Relaxed crystal structures

RbBeNbO4 (P63), relaxed in r2SCAN:
{"group": "P6_3", "cell": {"a": 5.365, "c": 9.163}, "sites": [["Rb", "2a", 0, 0, 0.25], ["Nb", "2b", "1/3", "2/3", 0.0314], ["Be", "2b", "1/3", "2/3", 0.4118], ["O", "2b", "1/3", "2/3", 0.2327], ["O", "6c", 0.4049, 0.3822, -0.032]]}

CsBeNbO4 (P63), relaxed in r2SCAN:
{"group": "P6_3", "cell": {"a": 5.576, "c": 9.198}, "sites": [["Cs", "2a", 0, 0, 0.25], ["Nb", "2b", "1/3", "2/3", 0.0259], ["Be", "2b", "1/3", "2/3", 0.4053], ["O", "2b", "1/3", "2/3", 0.2264], ["O", "6c", 0.4481, 0.4277, -0.0391]]}
